Relaxed crystal structures

BaAl2O4 (Ama2), relaxed in r2SCAN:
{"group": "Ama2", "cell": {"a": 8.809, "b": 9.124, "c": 5.172}, "sites": [["Ba", "4b", 0.25, 0.003, 0], ["Al", "8c", 0.0546, 0.3303, 0.9889], ["O", "4b", 0.25, 0.3182, 0.9343], ["O", "4a", 0, 0, 0.3615], ["O", "8c", 0.9749, 0.1809, 0.8241]]}

BaAl2O4 (P-62c), relaxed in r2SCAN:
{"group": "P-62c", "cell": {"a": 5.205, "c": 8.886}, "sites": [["Ba", "2b", 0, 0, 0.25], ["Al", "4f", "1/3", "2/3", 0.054], ["O", "2c", "1/3", "2/3", 0.25], ["O", "6g", 0.3536, 0, 0]]}

SrAl2O4 (Ama2), relaxed in r2SCAN:
{"group": "Ama2", "cell": {"a": 8.489, "b": 8.859, "c": 5.127}, "sites": [["Sr", "4b", 0.25, -0.0042, 0], ["Al", "8c", 0.054, 0.3256, 0.9663], ["O", "4b", 0.25, 0.2966, 0.8741], ["O", "4a", 0, 0, 0.3333], ["O", "8c", 0.955, 0.1775, 0.8084]]}
